Relaxed structures from a DFT study of the etch step *Ir + *OH + HF(g) → *Ir-F + H2O(g) (HF turning OH into H2O; once the site has reacted with 1 HF) on Ir(111), with a quarter layer of O in fcc hollows (2×2)

They can include metastable forms and reference structures, such as a clean host or a free molecule. Learned potentials proposed many of the starting structures, and made any amorphous part.

A slab (FHIr64O4), relaxed in r2SCAN+rVV10 with the first 32 atoms held:
70
Lattice="10.8437 0 0 -5.4218 9.3909 0 0 0 22.5" pbc="T T F"
Ir 0 1.565 6
Ir 2.711 1.565 6
Ir 5.422 1.565 6
Ir 8.133 1.565 6
Ir -1.355 3.913 6
Ir 1.355 3.913 6
Ir 4.066 3.913 6
Ir 6.777 3.913 6
Ir -2.711 6.261 6
Ir 0 6.261 6
Ir 2.711 6.261 6
Ir 5.422 6.261 6
Ir -4.066 8.608 6
Ir -1.355 8.608 6
Ir 1.355 8.608 6
Ir 4.066 8.608 6
Ir 1.355 0.783 8.213
Ir 4.066 0.783 8.213
Ir 6.777 0.783 8.213
Ir 9.488 0.783 8.213
Ir 0 3.13 8.213
Ir 2.711 3.13 8.213
Ir 5.422 3.13 8.213
Ir 8.133 3.13 8.213
Ir -1.356 5.478 8.213
Ir 1.355 5.478 8.213
Ir 4.066 5.478 8.213
Ir 6.777 5.478 8.213
Ir -2.711 7.826 8.213
Ir 0 7.826 8.213
Ir 2.711 7.826 8.213
Ir 5.422 7.826 8.213
Ir 8.125 0 10.402
Ir 1.353 2.333 10.404
Ir 4.066 2.346 10.375
Ir 9.485 2.346 10.376
Ir 6.774 2.354 10.401
Ir -2.708 4.695 10.386
Ir -0.005 4.7 10.381
Ir 2.716 4.698 10.382
Ir 5.418 4.696 10.384
Ir -1.35 7.039 10.431
Ir 4.054 7.038 10.431
Ir 6.777 7.036 10.387
Ir 1.355 7.061 10.401
Ir -2.711 9.377 10.374
Ir 0.006 9.39 10.403
Ir 5.419 9.376 10.376
Ir 1.356 3.832 12.523
Ir 0.046 1.567 12.633
Ir 2.669 1.565 12.629
Ir 5.466 1.63 12.635
Ir 8.091 1.632 12.633
Ir -1.315 3.923 12.563
Ir 4.033 3.923 12.562
Ir 6.778 3.856 12.641
Ir -2.638 6.28 12.648
Ir 0.009 6.269 12.615
Ir 2.701 6.266 12.614
Ir 5.351 6.28 12.643
Ir -4.064 8.594 12.565
Ir -1.386 8.557 12.633
Ir 1.358 8.637 12.576
Ir 4.1 8.554 12.635
O 6.777 5.475 13.843
O 4.089 0.787 13.854
O 9.469 0.785 13.85
O 1.356 6.092 14.234
F 1.359 8.602 14.571
H 1.357 6.991 14.663

A slab (FHIr64O4), relaxed in r2SCAN+rVV10 with the first 32 atoms held:
70
Lattice="10.8437 0 0 -5.4218 9.3909 0 0 0 22.5" pbc="T T F"
Ir 0 1.565 6
Ir 2.711 1.565 6
Ir 5.422 1.565 6
Ir 8.133 1.565 6
Ir -1.355 3.913 6
Ir 1.355 3.913 6
Ir 4.066 3.913 6
Ir 6.777 3.913 6
Ir -2.711 6.261 6
Ir 0 6.261 6
Ir 2.711 6.261 6
Ir 5.422 6.261 6
Ir -4.066 8.608 6
Ir -1.355 8.608 6
Ir 1.355 8.608 6
Ir 4.066 8.608 6
Ir 1.355 0.783 8.213
Ir 4.066 0.783 8.213
Ir 6.777 0.783 8.213
Ir 9.488 0.783 8.213
Ir 0 3.13 8.213
Ir 2.711 3.13 8.213
Ir 5.422 3.13 8.213
Ir 8.133 3.13 8.213
Ir -1.356 5.478 8.213
Ir 1.355 5.478 8.213
Ir 4.066 5.478 8.213
Ir 6.777 5.478 8.213
Ir -2.711 7.826 8.213
Ir 0 7.826 8.213
Ir 2.711 7.826 8.213
Ir 5.422 7.826 8.213
Ir 2.7 0.003 10.372
Ir 8.13 -0.001 10.383
Ir 10.834 0.005 10.388
Ir 4.066 2.347 10.375
Ir 6.777 2.347 10.402
Ir -1.357 2.351 10.383
Ir 1.35 2.357 10.425
Ir -2.709 4.695 10.38
Ir 0.002 4.7 10.419
Ir 2.718 4.691 10.373
Ir 5.422 4.695 10.375
Ir 1.351 7.04 10.419
Ir 4.055 7.042 10.426
Ir -1.367 7.05 10.417
Ir 6.769 7.05 10.372
Ir 0.002 9.389 10.381
Ir 4.095 3.898 12.53
Ir 0.065 1.616 12.647
Ir 2.668 1.574 12.635
Ir 5.484 1.582 12.643
Ir 8.076 1.598 12.639
Ir 6.795 3.849 12.643
Ir -1.34 3.92 12.566
Ir 1.395 3.904 12.618
Ir 2.739 6.232 12.62
Ir -2.706 6.291 12.614
Ir -0.063 6.299 12.571
Ir 5.393 6.292 12.634
Ir 4.056 8.526 12.647
Ir -4.076 8.613 12.563
Ir -1.38 8.59 12.614
Ir 1.357 8.593 12.566
O 9.491 0.781 13.83
O 4.079 0.794 13.872
O 6.774 5.462 13.871
O 2.108 5.044 14.238
H 1.319 5.498 14.646
F -0.029 6.276 14.584

A slab (FHIr64O4), relaxed in r2SCAN+rVV10 with the first 32 atoms held:
70
Lattice="10.8437 0 0 -5.4218 9.3909 0 0 0 25" pbc="T T F"
Ir 0 1.565 6
Ir 2.711 1.565 6
Ir 5.422 1.565 6
Ir 8.133 1.565 6
Ir -1.355 3.913 6
Ir 1.355 3.913 6
Ir 4.066 3.913 6
Ir 6.777 3.913 6
Ir -2.711 6.261 6
Ir 0 6.261 6
Ir 2.711 6.261 6
Ir 5.422 6.261 6
Ir -4.066 8.608 6
Ir -1.355 8.608 6
Ir 1.355 8.608 6
Ir 4.066 8.608 6
Ir 1.355 0.783 8.213
Ir 4.066 0.783 8.213
Ir 6.777 0.783 8.213
Ir 9.488 0.783 8.213
Ir 0 3.13 8.213
Ir 2.711 3.13 8.213
Ir 5.422 3.13 8.213
Ir 8.133 3.13 8.213
Ir -1.356 5.478 8.213
Ir 1.355 5.478 8.213
Ir 4.066 5.478 8.213
Ir 6.777 5.478 8.213
Ir -2.711 7.826 8.213
Ir 0 7.826 8.213
Ir 2.711 7.826 8.213
Ir 5.422 7.826 8.213
Ir 5.428 -0.001 10.403
Ir 8.125 0 10.402
Ir 1.353 2.333 10.404
Ir 4.066 2.346 10.376
Ir 9.484 2.347 10.376
Ir 6.774 2.353 10.401
Ir -2.709 4.695 10.385
Ir -0.005 4.7 10.381
Ir 2.716 4.698 10.382
Ir 5.418 4.696 10.384
Ir -1.35 7.039 10.432
Ir 4.055 7.037 10.431
Ir 6.777 7.037 10.387
Ir 1.355 7.061 10.401
Ir -2.711 9.377 10.374
Ir 5.419 9.377 10.376
Ir 1.357 3.832 12.523
Ir 0.045 1.567 12.632
Ir 2.669 1.565 12.63
Ir 5.467 1.631 12.636
Ir 8.091 1.631 12.632
Ir -1.316 3.924 12.563
Ir 4.033 3.923 12.562
Ir 6.779 3.855 12.641
Ir -2.638 6.28 12.648
Ir 0.009 6.27 12.614
Ir 2.701 6.267 12.614
Ir 5.351 6.281 12.643
Ir -4.064 8.594 12.565
Ir -1.386 8.556 12.634
Ir 1.357 8.638 12.576
Ir 4.099 8.555 12.634
O 6.778 5.475 13.843
O 4.09 0.787 13.854
O 9.469 0.785 13.851
O 1.357 6.091 14.234
F 1.364 8.6 14.572
H 1.357 6.989 14.663

A slab (F2H2Ir64O4), relaxed in r2SCAN+rVV10 with the first 32 atoms held:
72
Lattice="10.8437 0 0 -5.4218 9.3909 0 0 0 25" pbc="T T F"
Ir 0 1.565 6
Ir 2.711 1.565 6
Ir 5.422 1.565 6
Ir 8.133 1.565 6
Ir -1.355 3.913 6
Ir 1.355 3.913 6
Ir 4.066 3.913 6
Ir 6.777 3.913 6
Ir -2.711 6.261 6
Ir 0 6.261 6
Ir 2.711 6.261 6
Ir 5.422 6.261 6
Ir -4.066 8.608 6
Ir -1.355 8.608 6
Ir 1.355 8.608 6
Ir 4.066 8.608 6
Ir 1.355 0.783 8.213
Ir 4.066 0.783 8.213
Ir 6.777 0.783 8.213
Ir 9.488 0.783 8.213
Ir 0 3.13 8.213
Ir 2.711 3.13 8.213
Ir 5.422 3.13 8.213
Ir 8.133 3.13 8.213
Ir -1.356 5.478 8.213
Ir 1.355 5.478 8.213
Ir 4.066 5.478 8.213
Ir 6.777 5.478 8.213
Ir -2.711 7.826 8.213
Ir 0 7.826 8.213
Ir 2.711 7.826 8.213
Ir 5.422 7.826 8.213
Ir 5.427 0.001 10.4
Ir 8.127 0.002 10.4
Ir 1.353 2.336 10.419
Ir 4.065 2.349 10.375
Ir 9.486 2.349 10.377
Ir 6.774 2.354 10.401
Ir -2.71 4.695 10.381
Ir 0.005 4.689 10.404
Ir 2.707 4.686 10.406
Ir 5.419 4.696 10.38
Ir -1.348 7.034 10.439
Ir 4.052 7.033 10.439
Ir 6.776 7.038 10.379
Ir 1.355 7.064 10.392
Ir -2.713 9.382 10.367
Ir 5.421 9.382 10.369
Ir 0.03 1.559 12.62
Ir 2.684 1.557 12.615
Ir 5.466 1.628 12.636
Ir 8.092 1.629 12.633
Ir 1.356 3.847 12.577
Ir -1.336 3.927 12.559
Ir 4.051 3.924 12.559
Ir 6.778 3.863 12.643
Ir -2.667 6.287 12.647
Ir -0.011 6.291 12.575
Ir 2.721 6.288 12.578
Ir 5.38 6.286 12.64
Ir -4.065 8.604 12.562
Ir -1.388 8.565 12.63
Ir 1.357 8.638 12.58
Ir 4.1 8.563 12.631
O 4.092 0.788 13.864
O 9.467 0.787 13.862
O 6.778 5.47 13.869
O 1.372 6.244 14.375
F 1.357 3.909 14.636
F 1.359 8.621 14.611
H 1.366 5.311 14.811
H 1.368 7.152 14.828

A slab (F2H2Ir64O4), relaxed in r2SCAN+rVV10 with the first 32 atoms held:
72
Lattice="10.8437 0 0 -5.4218 9.3909 0 0 0 25" pbc="T T F"
Ir 0 1.565 6
Ir 2.711 1.565 6
Ir 5.422 1.565 6
Ir 8.133 1.565 6
Ir -1.355 3.913 6
Ir 1.355 3.913 6
Ir 4.066 3.913 6
Ir 6.777 3.913 6
Ir -2.711 6.261 6
Ir 0 6.261 6
Ir 2.711 6.261 6
Ir 5.422 6.261 6
Ir -4.066 8.608 6
Ir -1.355 8.608 6
Ir 1.355 8.608 6
Ir 4.066 8.608 6
Ir 1.355 0.783 8.213
Ir 4.066 0.783 8.213
Ir 6.777 0.783 8.213
Ir 9.488 0.783 8.213
Ir 0 3.13 8.213
Ir 2.711 3.13 8.213
Ir 5.422 3.13 8.213
Ir 8.133 3.13 8.213
Ir -1.356 5.478 8.213
Ir 1.355 5.478 8.213
Ir 4.066 5.478 8.213
Ir 6.777 5.478 8.213
Ir -2.711 7.826 8.213
Ir 0 7.826 8.213
Ir 2.711 7.826 8.213
Ir 5.422 7.826 8.213
Ir 5.427 0 10.403
Ir 8.124 0.002 10.402
Ir 1.353 2.328 10.396
Ir 4.064 2.35 10.385
Ir 9.482 2.345 10.375
Ir 6.773 2.354 10.401
Ir -2.71 4.695 10.385
Ir -0.008 4.697 10.374
Ir 2.714 4.699 10.381
Ir 5.413 4.693 10.395
Ir -1.344 7.033 10.446
Ir 4.056 7.038 10.427
Ir 6.778 7.037 10.381
Ir 1.355 7.065 10.395
Ir -2.711 9.376 10.371
Ir 5.419 9.376 10.374
Ir 1.338 3.829 12.507
Ir 0.043 1.568 12.633
Ir 2.663 1.566 12.626
Ir 5.467 1.628 12.638
Ir 8.087 1.631 12.635
Ir -1.318 3.927 12.561
Ir 4.023 3.928 12.584
Ir 6.777 3.859 12.643
Ir 0.016 6.263 12.608
Ir 2.705 6.287 12.575
Ir 5.364 6.287 12.638
Ir -4.064 8.598 12.564
Ir -1.387 8.557 12.636
Ir 1.354 8.63 12.581
Ir 4.1 8.558 12.631
Ir -2.651 6.28 12.653
O 9.469 0.786 13.849
O 4.085 0.793 13.852
O 6.772 5.472 13.854
O 1.491 6.068 14.3
F 1.369 8.584 14.577
H 1.459 6.977 14.703
H 2.579 4.945 14.975
F 3.278 4.306 15.105

A slab (F2H2Ir64O4), relaxed in r2SCAN+rVV10 with the first 32 atoms held:
72
Lattice="10.8437 0 0 -5.4218 9.3909 0 0 0 25" pbc="T T F"
Ir 0 1.565 6
Ir 2.711 1.565 6
Ir 5.422 1.565 6
Ir 8.133 1.565 6
Ir -1.355 3.913 6
Ir 1.355 3.913 6
Ir 4.066 3.913 6
Ir 6.777 3.913 6
Ir -2.711 6.261 6
Ir 0 6.261 6
Ir 2.711 6.261 6
Ir 5.422 6.261 6
Ir -4.066 8.608 6
Ir -1.355 8.608 6
Ir 1.355 8.608 6
Ir 4.066 8.608 6
Ir 1.355 0.783 8.213
Ir 4.066 0.783 8.213
Ir 6.777 0.783 8.213
Ir 9.488 0.783 8.213
Ir 0 3.13 8.213
Ir 2.711 3.13 8.213
Ir 5.422 3.13 8.213
Ir 8.133 3.13 8.213
Ir -1.356 5.478 8.213
Ir 1.355 5.478 8.213
Ir 4.066 5.478 8.213
Ir 6.777 5.478 8.213
Ir -2.711 7.826 8.213
Ir 0 7.826 8.213
Ir 2.711 7.826 8.213
Ir 5.422 7.826 8.213
Ir 0.001 0.004 10.368
Ir 8.127 0 10.397
Ir 1.354 2.337 10.399
Ir -1.358 2.358 10.372
Ir 4.068 2.353 10.371
Ir 6.777 2.352 10.393
Ir -2.714 4.719 10.429
Ir -0.012 4.714 10.406
Ir 2.714 4.695 10.374
Ir 5.424 4.696 10.378
Ir -4.057 7.037 10.414
Ir -1.361 7.05 10.446
Ir 1.352 7.057 10.413
Ir 4.078 7.054 10.39
Ir -2.715 9.386 10.367
Ir 0.012 9.385 10.393
Ir 1.365 3.89 12.545
Ir 2.75 6.253 12.536
Ir 0.057 1.594 12.639
Ir 2.67 1.586 12.634
Ir 5.461 1.601 12.63
Ir 8.088 1.611 12.626
Ir 6.765 3.794 12.633
Ir -1.318 3.919 12.562
Ir 4.028 3.933 12.554
Ir 0.034 6.238 12.607
Ir 5.331 6.317 12.629
Ir -4.068 8.629 12.557
Ir -1.367 8.636 12.578
Ir 1.374 8.598 12.593
Ir 4.091 8.554 12.62
Ir -2.628 6.339 12.759
O 9.475 0.788 13.842
O 6.694 5.41 13.756
O 4.086 0.814 13.883
F 1.352 8.565 14.595
O 0.136 6.354 14.713
F -2.289 6.746 14.726
H -0.83 6.513 14.95
H 0.626 7.206 14.886

A slab (F2Ir64O3), relaxed in r2SCAN+rVV10 with the first 32 atoms held:
69
Lattice="10.8437 0 0 -5.4218 9.3909 0 0 0 25" pbc="T T F"
Ir 0 1.565 6
Ir 2.711 1.565 6
Ir 5.422 1.565 6
Ir 8.133 1.565 6
Ir -1.355 3.913 6
Ir 1.355 3.913 6
Ir 4.066 3.913 6
Ir 6.777 3.913 6
Ir -2.711 6.261 6
Ir 0 6.261 6
Ir 2.711 6.261 6
Ir 5.422 6.261 6
Ir -4.066 8.608 6
Ir -1.355 8.608 6
Ir 1.355 8.608 6
Ir 4.066 8.608 6
Ir 1.355 0.783 8.213
Ir 4.066 0.783 8.213
Ir 6.777 0.783 8.213
Ir 9.488 0.783 8.213
Ir 0 3.13 8.213
Ir 2.711 3.13 8.213
Ir 5.422 3.13 8.213
Ir 8.133 3.13 8.213
Ir -1.356 5.478 8.213
Ir 1.355 5.478 8.213
Ir 4.066 5.478 8.213
Ir 6.777 5.478 8.213
Ir -2.711 7.826 8.213
Ir 0 7.826 8.213
Ir 2.711 7.826 8.213
Ir 5.422 7.826 8.213
Ir 0.001 0 10.374
Ir 2.708 0 10.375
Ir 1.352 2.334 10.4
Ir 4.067 2.348 10.373
Ir 6.774 2.35 10.396
Ir -1.36 2.357 10.405
Ir -2.701 4.689 10.407
Ir -0.017 4.688 10.404
Ir 2.711 4.695 10.374
Ir 5.421 4.695 10.373
Ir -4.068 7.045 10.375
Ir -1.37 7.052 10.401
Ir 1.353 7.062 10.404
Ir 4.077 7.053 10.4
Ir 0.01 9.385 10.407
Ir 2.7 9.39 10.405
Ir 1.375 3.902 12.547
Ir 2.73 6.249 12.547
Ir -0.014 6.268 12.543
Ir 0.076 1.579 12.631
Ir 2.664 1.589 12.636
Ir 5.464 1.617 12.634
Ir 8.055 1.61 12.628
Ir -1.324 3.928 12.614
Ir 4.024 3.937 12.559
Ir 6.753 3.851 12.633
Ir -2.672 6.309 12.631
Ir 5.378 6.289 12.636
Ir 4.092 8.536 12.631
Ir -4.066 8.608 12.566
Ir -1.378 8.551 12.63
Ir 1.358 8.573 12.613
O 4.085 0.788 13.845
O 9.466 0.795 13.809
O 6.782 5.459 13.844
F -1.366 3.901 14.549
F 1.361 8.622 14.549

A slab (F2Ir64O3), relaxed in r2SCAN+rVV10 with the first 32 atoms held:
69
Lattice="10.8437 0 0 -5.4218 9.3909 0 0 0 25" pbc="T T F"
Ir 0 1.565 6
Ir 2.711 1.565 6
Ir 5.422 1.565 6
Ir 8.133 1.565 6
Ir -1.355 3.913 6
Ir 1.355 3.913 6
Ir 4.066 3.913 6
Ir 6.777 3.913 6
Ir -2.711 6.261 6
Ir 0 6.261 6
Ir 2.711 6.261 6
Ir 5.422 6.261 6
Ir -4.066 8.608 6
Ir -1.355 8.608 6
Ir 1.355 8.608 6
Ir 4.066 8.608 6
Ir 1.355 0.783 8.213
Ir 4.066 0.783 8.213
Ir 6.777 0.783 8.213
Ir 9.488 0.783 8.213
Ir 0 3.13 8.213
Ir 2.711 3.13 8.213
Ir 5.422 3.13 8.213
Ir 8.133 3.13 8.213
Ir -1.356 5.478 8.213
Ir 1.355 5.478 8.213
Ir 4.066 5.478 8.213
Ir 6.777 5.478 8.213
Ir -2.711 7.826 8.213
Ir 0 7.826 8.213
Ir 2.711 7.826 8.213
Ir 5.422 7.826 8.213
Ir 10.842 0 10.374
Ir 1.352 2.334 10.4
Ir 4.066 2.348 10.375
Ir 9.484 2.348 10.373
Ir 6.773 2.35 10.399
Ir -2.709 4.695 10.38
Ir -0.006 4.712 10.406
Ir 2.711 4.696 10.378
Ir 5.42 4.695 10.377
Ir -4.063 7.045 10.376
Ir -1.356 7.044 10.43
Ir 1.338 7.058 10.439
Ir 4.073 7.052 10.399
Ir -2.711 9.386 10.375
Ir 0.012 9.385 10.41
Ir 2.698 9.385 10.409
Ir 1.366 3.886 12.546
Ir 2.75 6.248 12.546
Ir 0.055 1.587 12.634
Ir 2.663 1.586 12.636
Ir 5.464 1.624 12.634
Ir 8.077 1.628 12.632
Ir -1.331 3.918 12.557
Ir 4.027 3.934 12.56
Ir 6.775 3.863 12.641
Ir -0.012 6.245 12.598
Ir -2.695 6.288 12.621
Ir 5.381 6.287 12.635
Ir 4.095 8.541 12.628
Ir -4.069 8.611 12.565
Ir -1.395 8.578 12.619
Ir 1.362 8.598 12.61
O 9.467 0.787 13.829
O 4.084 0.799 13.856
O 6.772 5.464 13.869
F -0.027 6.178 14.535
F 1.377 8.671 14.533

A slab (F2Ir64O3), relaxed in r2SCAN+rVV10 with the first 32 atoms held:
69
Lattice="10.8437 0 0 -5.4218 9.3909 0 0 0 25" pbc="T T F"
Ir 0 1.565 6
Ir 2.711 1.565 6
Ir 5.422 1.565 6
Ir 8.133 1.565 6
Ir -1.355 3.913 6
Ir 1.355 3.913 6
Ir 4.066 3.913 6
Ir 6.777 3.913 6
Ir -2.711 6.261 6
Ir 0 6.261 6
Ir 2.711 6.261 6
Ir 5.422 6.261 6
Ir -4.066 8.608 6
Ir -1.355 8.608 6
Ir 1.355 8.608 6
Ir 4.066 8.608 6
Ir 1.355 0.783 8.213
Ir 4.066 0.783 8.213
Ir 6.777 0.783 8.213
Ir 9.488 0.783 8.213
Ir 0 3.13 8.213
Ir 2.711 3.13 8.213
Ir 5.422 3.13 8.213
Ir 8.133 3.13 8.213
Ir -1.356 5.478 8.213
Ir 1.355 5.478 8.213
Ir 4.066 5.478 8.213
Ir 6.777 5.478 8.213
Ir -2.711 7.826 8.213
Ir 0 7.826 8.213
Ir 2.711 7.826 8.213
Ir 5.422 7.826 8.213
Ir 0.004 0.005 10.374
Ir 2.705 0.004 10.373
Ir 4.065 2.349 10.377
Ir 6.775 2.348 10.401
Ir 9.485 2.348 10.378
Ir 1.353 2.351 10.429
Ir -2.71 4.695 10.376
Ir 0.008 4.686 10.403
Ir 2.702 4.685 10.404
Ir 5.419 4.696 10.375
Ir -4.068 7.044 10.377
Ir -1.37 7.052 10.399
Ir 1.354 7.06 10.409
Ir 4.075 7.051 10.399
Ir 0.01 9.385 10.408
Ir 2.699 9.386 10.409
Ir -0.035 6.264 12.543
Ir 2.748 6.265 12.543
Ir 0.035 1.568 12.624
Ir 2.681 1.567 12.619
Ir 5.47 1.618 12.635
Ir 8.086 1.619 12.634
Ir -1.333 3.929 12.557
Ir 1.356 3.916 12.603
Ir 4.049 3.928 12.557
Ir 6.778 3.854 12.642
Ir -2.67 6.292 12.637
Ir 5.384 6.292 12.633
Ir 4.093 8.546 12.631
Ir -4.064 8.608 12.565
Ir -1.38 8.551 12.629
Ir 1.357 8.576 12.614
O 9.465 0.781 13.849
O 4.093 0.783 13.854
O 6.779 5.465 13.856
F 1.357 8.624 14.547
F 1.358 3.945 14.551

A slab (F2Ir64O3), relaxed in r2SCAN+rVV10 with the first 32 atoms held:
69
Lattice="10.8437 0 0 -5.4218 9.3909 0 0 0 25" pbc="T T F"
Ir 0 1.57 6
Ir 2.71 1.57 6
Ir 5.42 1.57 6
Ir 8.13 1.57 6
Ir -1.36 3.91 6
Ir 1.36 3.91 6
Ir 4.07 3.91 6
Ir 6.78 3.91 6
Ir -2.71 6.26 6
Ir 0 6.26 6
Ir 2.71 6.26 6
Ir 5.42 6.26 6
Ir -4.07 8.61 6
Ir -1.36 8.61 6
Ir 1.36 8.61 6
Ir 4.07 8.61 6
Ir 1.36 0.78 8.21
Ir 4.07 0.78 8.21
Ir 6.78 0.78 8.21
Ir 9.49 0.78 8.21
Ir 0 3.13 8.21
Ir 2.71 3.13 8.21
Ir 5.42 3.13 8.21
Ir 8.13 3.13 8.21
Ir -1.36 5.48 8.21
Ir 1.36 5.48 8.21
Ir 4.07 5.48 8.21
Ir 6.78 5.48 8.21
Ir -2.71 7.83 8.21
Ir 0 7.83 8.21
Ir 2.71 7.83 8.21
Ir 5.42 7.83 8.21
Ir 5.422 0.003 10.377
Ir 8.134 0.007 10.374
Ir 1.355 2.341 10.406
Ir 4.068 2.345 10.375
Ir -1.357 2.356 10.405
Ir 6.774 2.352 10.398
Ir -2.701 4.688 10.411
Ir -0.018 4.69 10.403
Ir 2.718 4.695 10.373
Ir 5.424 4.696 10.375
Ir -1.347 7.036 10.436
Ir 4.051 7.037 10.44
Ir 6.777 7.041 10.374
Ir 1.353 7.051 10.365
Ir -2.71 9.383 10.373
Ir 5.423 9.383 10.372
Ir 1.38 3.846 12.52
Ir 1.36 8.601 12.54
Ir 0.065 1.56 12.626
Ir 2.672 1.571 12.631
Ir 5.468 1.598 12.642
Ir 8.065 1.586 12.632
Ir 6.757 3.843 12.634
Ir -1.326 3.921 12.608
Ir 4.037 3.926 12.557
Ir -2.669 6.305 12.636
Ir -0.004 6.305 12.565
Ir 2.718 6.283 12.569
Ir 5.374 6.283 12.64
Ir -4.065 8.599 12.563
Ir -1.365 8.565 12.642
Ir 4.081 8.56 12.642
O 9.478 0.798 13.845
O 6.783 5.461 13.844
O 4.079 0.789 13.866
F 1.326 5.954 14.259
F -1.328 3.915 14.541

A slab (F2Ir64O3), relaxed in r2SCAN+rVV10 with the first 32 atoms held:
69
Lattice="10.8437 0 0 -5.4218 9.3909 0 0 0 25" pbc="T T F"
Ir 0 1.57 6
Ir 2.71 1.57 6
Ir 5.42 1.57 6
Ir 8.13 1.57 6
Ir -1.36 3.91 6
Ir 1.36 3.91 6
Ir 4.07 3.91 6
Ir 6.78 3.91 6
Ir -2.71 6.26 6
Ir 0 6.26 6
Ir 2.71 6.26 6
Ir 5.42 6.26 6
Ir -4.07 8.61 6
Ir -1.36 8.61 6
Ir 1.36 8.61 6
Ir 4.07 8.61 6
Ir 1.36 0.78 8.21
Ir 4.07 0.78 8.21
Ir 6.78 0.78 8.21
Ir 9.49 0.78 8.21
Ir 0 3.13 8.21
Ir 2.71 3.13 8.21
Ir 5.42 3.13 8.21
Ir 8.13 3.13 8.21
Ir -1.36 5.48 8.21
Ir 1.36 5.48 8.21
Ir 4.07 5.48 8.21
Ir 6.78 5.48 8.21
Ir -2.71 7.83 8.21
Ir 0 7.83 8.21
Ir 2.71 7.83 8.21
Ir 5.42 7.83 8.21
Ir 2.711 0.003 10.374
Ir 5.424 0.002 10.378
Ir 8.127 0.003 10.383
Ir 10.834 0 10.368
Ir 1.357 2.333 10.394
Ir -1.36 2.378 10.424
Ir 4.067 2.351 10.375
Ir 6.773 2.35 10.401
Ir -2.71 4.696 10.38
Ir 0.003 4.694 10.364
Ir 2.722 4.71 10.401
Ir 5.419 4.697 10.375
Ir 1.341 7.035 10.445
Ir 4.055 7.048 10.426
Ir -4.07 7.051 10.364
Ir -1.365 7.052 10.408
Ir 1.385 3.863 12.524
Ir 0.054 1.582 12.628
Ir 2.673 1.575 12.631
Ir 5.478 1.6 12.648
Ir 8.079 1.594 12.639
Ir -1.303 3.937 12.581
Ir 4.054 3.921 12.555
Ir 6.775 3.857 12.64
Ir -2.727 6.321 12.584
Ir -0.01 6.25 12.572
Ir 2.718 6.265 12.601
Ir 5.404 6.287 12.616
Ir -4.073 8.617 12.56
Ir -1.371 8.569 12.632
Ir 1.347 8.595 12.565
Ir 4.081 8.579 12.622
O 4.084 0.792 13.865
O 9.481 0.793 13.862
O 6.785 5.462 13.867
F -0.73 5.123 14.306
F 2.67 6.221 14.547

A slab (F2Ir64O3), relaxed in r2SCAN+rVV10 with the first 32 atoms held:
69
Lattice="10.8437 0 0 -5.4218 9.3909 0 0 0 25" pbc="T T F"
Ir 0 1.565 6
Ir 2.711 1.565 6
Ir 5.422 1.565 6
Ir 8.133 1.565 6
Ir -1.355 3.913 6
Ir 1.355 3.913 6
Ir 4.066 3.913 6
Ir 6.777 3.913 6
Ir -2.711 6.261 6
Ir 0 6.261 6
Ir 2.711 6.261 6
Ir 5.422 6.261 6
Ir -4.066 8.608 6
Ir -1.355 8.608 6
Ir 1.355 8.608 6
Ir 4.066 8.608 6
Ir 1.355 0.783 8.213
Ir 4.066 0.783 8.213
Ir 6.777 0.783 8.213
Ir 9.488 0.783 8.213
Ir 0 3.13 8.213
Ir 2.711 3.13 8.213
Ir 5.422 3.13 8.213
Ir 8.133 3.13 8.213
Ir -1.356 5.478 8.213
Ir 1.355 5.478 8.213
Ir 4.066 5.478 8.213
Ir 6.777 5.478 8.213
Ir -2.711 7.826 8.213
Ir 0 7.826 8.213
Ir 2.711 7.826 8.213
Ir 5.422 7.826 8.213
Ir 0 0 10.376
Ir 2.709 0 10.374
Ir 1.356 2.333 10.4
Ir 6.775 2.349 10.397
Ir 9.484 2.349 10.374
Ir 4.067 2.358 10.404
Ir -0.002 4.696 10.373
Ir 2.727 4.687 10.406
Ir 5.411 4.69 10.406
Ir 8.131 4.694 10.374
Ir -4.067 7.045 10.375
Ir 4.075 7.049 10.401
Ir -1.371 7.056 10.401
Ir 1.355 7.062 10.405
Ir 0.01 9.389 10.405
Ir 2.7 9.386 10.407
Ir 1.337 3.903 12.547
Ir -0.018 6.249 12.547
Ir 2.723 6.268 12.542
Ir 0.05 1.591 12.637
Ir 2.644 1.575 12.629
Ir 5.499 1.609 12.631
Ir 8.094 1.618 12.631
Ir -1.309 3.939 12.56
Ir 4.038 3.929 12.613
Ir 6.804 3.851 12.634
Ir -2.666 6.29 12.637
Ir 5.387 6.31 12.627
Ir -1.379 8.544 12.63
Ir 4.091 8.547 12.63
Ir -4.064 8.609 12.567
Ir 1.356 8.574 12.614
O 4.093 0.796 13.82
O 9.472 0.786 13.842
O 6.775 5.459 13.845
F 4.083 3.903 14.548
F 1.358 8.622 14.549
